Relaxed crystal structures

Ca3AsP2 (P-62m), relaxed in r2SCAN+rVV10:
{"group": "P-62m", "cell": {"a": 7.689, "c": 5.759}, "sites": [["Ca", "3f", 0.3179, 0, 0], ["Ca", "3g", 0.6408, 0, 0.5], ["As", "2e", 0, 0, 0.2862], ["P", "4h", "1/3", "2/3", 0.2009]]}

Sr5As2P6 (C2/m), relaxed in r2SCAN+rVV10:
{"group": "C2/m", "cell": {"a": 7.299, "b": 12.462, "c": 7.861, "beta": 107.82}, "sites": [["Sr", "2a", 0, 0, 0], ["Sr", "4g", 0, 0.3212, 0], ["Sr", "4h", 0, 0.1687, 0.5], ["As", "4i", 0.2806, 0, 0.7415], ["P", "4i", 0.4426, 0, 0.3402], ["P", "8j", 0.2251, 0.3533, 0.7353]]}

YAsP4 (P21/m), relaxed in r2SCAN+rVV10:
{"group": "P2_1/m", "cell": {"a": 4.973, "b": 9.527, "c": 5.397, "beta": 102.04}, "sites": [["Y", "2e", 0.0128, 0.25, 0.155], ["As", "2e", 0.7379, 0.25, 0.6092], ["P", "4f", 0.2874, 0.0258, 0.9041], ["P", "4f", 0.3812, 0.0885, 0.5468]]}

Ba3As2P (P-62m), relaxed in r2SCAN+rVV10:
{"group": "P-62m", "cell": {"a": 8.62, "c": 6.481}, "sites": [["Ba", "3f", 0.2989, 0, 0], ["Ba", "3g", 0.6457, 0, 0.5], ["As", "4h", "1/3", "2/3", 0.1962], ["P", "2e", 0, 0, 0.3265]]}

LaAs2P3 (P21/m), relaxed in r2SCAN+rVV10:
{"group": "P2_1/m", "cell": {"a": 4.883, "b": 9.828, "c": 5.764, "beta": 108.16}, "sites": [["La", "2e", 0.0976, 0.25, 0.3969], ["As", "4f", 0.2772, 0.5552, 0.3763], ["P", "2e", 0.2802, 0.25, 0.9391], ["P", "4f", 0.3812, 0.5934, 0.0175]]}

LaAs2P3 (P21/m), relaxed in r2SCAN+rVV10:
{"group": "P2_1/m", "cell": {"a": 4.74, "b": 10.115, "c": 5.813, "beta": 107.94}, "sites": [["La", "2e", 0.1351, 0.25, 0.4188], ["P", "4f", 0.2985, 0.5557, 0.4016], ["P", "2e", 0.2729, 0.25, 0.9441], ["As", "4f", 0.3541, 0.5947, 0.0228]]}
